Relaxed structures: Im-3m Na(110) on P21/m NbSe3(10-1)

9 cells of Na(110) on 2 of NbSe3(10-1), with [1-13] along [010]; the film is strained by +1.8% and −3.1% in the plane and +0.2% along its normal. The learned potential PET-MAD placed the film on the substrate, for up to three pairs of terminations. DFT then relaxed up to 6 Å on each side of the interface, with the rest of the substrate held and the rest of the film rigid, and the same atoms of each slab alone.

The interface (Na36Nb24Se72), relaxed in r2SCAN+rVV10:
132
Lattice="6.9922 0 0 0 15.7132 0 0 0 40.96" pbc="T T F"
Se 0.871 10.435 6.683
Se 4.367 10.435 6.683
Se 2.621 0.285 7.485
Se 6.117 0.285 7.485
Se 2.625 3.037 7.483
Se 6.121 3.037 7.483
Se 2.62 13.089 7.612
Se 6.116 13.089 7.612
Se 2.622 5.494 7.732
Se 6.118 5.494 7.732
Se 0.872 8.609 8.197
Se 4.368 8.609 8.197
Nb 2.621 10.558 8.674
Nb 6.117 10.558 8.674
Nb 0.873 14.638 8.883
Nb 4.369 14.638 8.883
Nb 0.875 4.132 9.169
Nb 4.371 4.132 9.169
Se 0.874 1.555 10.083
Se 4.37 1.555 10.083
Se 0.874 11.928 10.087
Se 4.37 11.928 10.087
Se 0.872 6.611 10.364
Se 4.368 6.611 10.364
Se 2.62 14.702 10.869
Se 6.116 14.702 10.869
Se 2.623 4.042 11.154
Se 6.12 4.042 11.154
Se 2.623 9.361 11.154
Se 6.119 9.361 11.154
Nb 2.622 1.464 12.057
Nb 6.118 1.464 12.057
Nb 2.622 6.655 12.35
Nb 6.118 6.655 12.35
Nb 0.874 10.735 12.562
Nb 4.37 10.735 12.562
Se 2.622 12.691 13.006
Se 6.118 12.691 13.006
Se 0.874 0.094 13.484
Se 4.37 0.094 13.484
Se 0.874 8.205 13.643
Se 4.37 8.205 13.643
Se 0.874 2.555 13.755
Se 4.37 2.555 13.755
Se 0.874 5.288 13.77
Se 4.37 5.288 13.77
Se 2.622 10.879 14.549
Se 6.118 10.879 14.549
Se 0.874 13.804 16.168
Se 4.37 13.804 16.168
Se 2.622 3.681 16.946
Se 6.118 3.681 16.946
Se 2.622 6.415 16.961
Se 6.118 6.415 16.961
Se 2.622 0.764 17.074
Se 6.118 0.764 17.074
Se 2.622 8.875 17.232
Se 6.118 8.875 17.232
Se 0.874 11.991 17.711
Se 4.37 11.991 17.711
Nb 2.622 13.948 18.154
Nb 6.118 13.948 18.154
Nb 0.874 2.314 18.366
Nb 4.37 2.314 18.366
Nb 0.874 7.505 18.66
Nb 4.37 7.505 18.66
Se 0.871 4.899 19.518
Se 0.874 15.335 19.517
Se 4.366 4.899 19.647
Se 4.372 15.279 19.583
Se 0.879 9.974 19.789
Se 4.375 9.947 19.915
Se 2.601 2.353 20.326
Se 6.133 2.355 20.325
Se 2.59 7.36 20.663
Se 6.152 7.357 20.664
Se 2.594 12.718 20.87
Se 6.154 12.714 20.866
Nb 2.468 4.75 21.562
Nb 6.262 4.751 21.561
Nb 2.487 9.899 21.781
Nb 6.267 9.891 21.779
Se 2.605 0.096 22.494
Se 6.149 0.101 22.491
Nb 4.384 13.896 22.524
Nb 0.866 13.9 22.586
Se 4.357 3.277 22.891
Se 0.862 3.198 23.022
Se 4.39 11.293 23.144
Se 4.364 5.888 23.218
Se 4.374 8.498 23.299
Se 0.875 11.326 23.319
Se 0.875 5.887 23.401
Se 0.885 8.506 23.458
Na 4.399 0.656 24.71
Se 2.635 13.645 24.652
Se 6.099 13.676 24.715
Na 0.887 0.499 24.896
Na 6.043 4.014 25.137
Na 2.6 3.935 25.192
Na 2.746 10.663 25.335
Na 6.082 7.305 25.419
Na 6.072 10.68 25.385
Na 2.687 7.305 25.471
Na 0.952 13.223 26.945
Na 4.234 13.779 26.911
Na 3.12 1.274 28.319
Na 0.186 3.165 28.355
Na 4.03 4.783 28.393
Na 0.849 6.528 28.484
Na 4.651 8.25 28.484
Na 1.578 10.003 28.551
Na 6.415 15.655 28.634
Na 5.39 11.511 28.82
Na 1.224 0.429 31.424
Na 5.108 2.175 31.424
Na 2.001 3.921 31.424
Na 5.885 5.667 31.424
Na 2.778 7.413 31.424
Na 6.662 9.159 31.424
Na 3.555 10.905 31.424
Na 0.447 12.651 31.424
Na 4.331 14.397 31.424
Na 3.166 1.306 34.385
Na 0.059 3.052 34.385
Na 3.943 4.798 34.385
Na 0.836 6.544 34.385
Na 4.72 8.29 34.385
Na 1.612 10.036 34.385
Na 5.497 11.782 34.385
Na 2.389 13.528 34.385
Na 6.274 15.274 34.385

The strained slab of Im-3m Na(110) alone (Na36), relaxed in r2SCAN+rVV10:
36
Lattice="6.9922 0 0 0 15.7132 0 0 0 22.4" pbc="T T F"
Na 1.208 0.426 6.815
Na 5.087 2.156 6.801
Na 1.99 3.915 6.8
Na 5.868 5.652 6.804
Na 2.756 7.405 6.808
Na 6.635 9.153 6.798
Na 3.524 10.891 6.804
Na 0.424 12.646 6.801
Na 4.307 14.38 6.806
Na 3.157 1.28 9.71
Na 0.044 3.024 9.696
Na 3.921 4.773 9.706
Na 0.817 6.514 9.701
Na 4.714 8.264 9.7
Na 1.586 9.997 9.704
Na 5.464 11.766 9.697
Na 2.37 13.493 9.702
Na 6.258 15.244 9.707
Na 1.208 0.401 12.641
Na 5.092 2.147 12.641
Na 1.985 3.893 12.641
Na 5.869 5.639 12.641
Na 2.762 7.385 12.641
Na 6.646 9.131 12.641
Na 3.539 10.877 12.641
Na 0.431 12.623 12.641
Na 4.316 14.368 12.641
Na 3.15 1.278 15.602
Na 0.043 3.024 15.602
Na 3.927 4.77 15.602
Na 0.82 6.516 15.602
Na 4.704 8.262 15.602
Na 1.597 10.008 15.602
Na 5.481 11.754 15.602
Na 2.373 13.499 15.602
Na 6.258 15.245 15.602
